Relaxed surfaces of Zr2Si3Te (Cmcm)

Miller indices refer to the conventional cell with roughly a = 3.7 Å, b = 33.8 Å, c = 3.7 Å. A slab's termination, or an adsorbate's site, needn't be the most stable one. Unless it was free, the lattice is the bulk crystal's, which may come from another functional.

A (010) slab (6 Si, 2 Te and 4 Zr atoms), relaxed in r2SCAN:
12
Lattice="3.6699 0 0 0 3.6852 0 0 0 29.4743" pbc="T T F"
Te 0.917 0 7.489
Zr 2.752 1.843 8.892
Si 2.752 0 11.005
Si 0.917 1.843 11.012
Zr 0.917 0 13.173
Si 2.752 1.843 13.967
Si 0.917 1.843 15.507
Zr 2.752 0 16.301
Si 0.917 0 18.469
Si 2.752 1.843 18.462
Zr 0.917 1.843 20.582
Te 2.752 0 21.986
